RbSc2Cl7 (Cmmm)

This crystal was modelled from RbSc2F7 (Cmmm; itself a constructed crystal) by replacing F by Cl.

How was it computed?
Our DFT code relaxed the cell in r2SCAN, with our DFT code's soft PAW datasets, plane waves to 500 eV, Gaussian smearing of 0.02 eV. That geometry also served for the hybrid HSE06 (our DFT code). A copy was also relaxed with PBEsol (our DFT code).

Computing times, on virtual CPUs of a shared AMD EPYC server
Method | k-points | One run
r2SCAN (our DFT code) | 3×3×5 | 28 s on 1 CPU
PBEsol (our DFT code) | 3×3×5 | 20 s on 1 CPU
r2SCAN+D3(BJ)-ATM (our DFT code) | 3×3×5 | 15 s on 1 CPU
DD-PBE0 (VASP) | 2×2×3 | not given
HSE06 (our DFT code) | 2×2×3 | 40 s on 1 CPU
One run is the wall time to compute the 10-atom cell from scratch, at fixed geometry with those k-points, plus any analysis of its bands, orbitals and charges, which differs between methods. One run of DD-PBE0 (VASP) leaves out the run for its permittivity.

What does the calculation predict?
Band gap (eV): r2SCAN gives 2.86, HSE06 gives 3.88, PBEsol gives 2.47
Formation energy (eV/atom): r2SCAN gives −2.351, PBEsol gives −2.119
Volume per atom (Å³): r2SCAN gives 26.44, PBEsol gives 25.66
Mean static permittivity: r2SCAN gives 13.2, PBEsol gives 13.5
Bulk modulus (GPa): PBEsol gives 40

In r2SCAN the gap is nearly direct; the valence edge is mainly Cl p; the conduction edge is mainly Sc d. The hybrid DD-PBE0 in the program VASP disagrees on the band gap, giving 5.00 eV.

What is known of its stability?
At 0 K, r2SCAN finds no imaginary vibration at the zone centre, though the machine-learned potential PET-MAD-S 1.6 finds it unstable, with imaginary vibration in a supercell of 80 atoms (down to 39i cm⁻¹).

Where are the atoms?
data_RbSc2Cl7
_symmetry_space_group_name_H-M 'Cmmm'
_symmetry_Int_Tables_number 65
_cell_length_a 8.074
_cell_length_b 13.125
_cell_length_c 4.99
_cell_angle_alpha 90
_cell_angle_beta 90
_cell_angle_gamma 90
loop_
_atom_site_label
_atom_site_fract_x
_atom_site_fract_y
_atom_site_fract_z
Cl1 0 0.5 0.5
Cl2 0 0.2984 0
Cl3 0.1888 0.1419 0.5
Sc1 0 0.3031 0.5
Rb1 0 0 0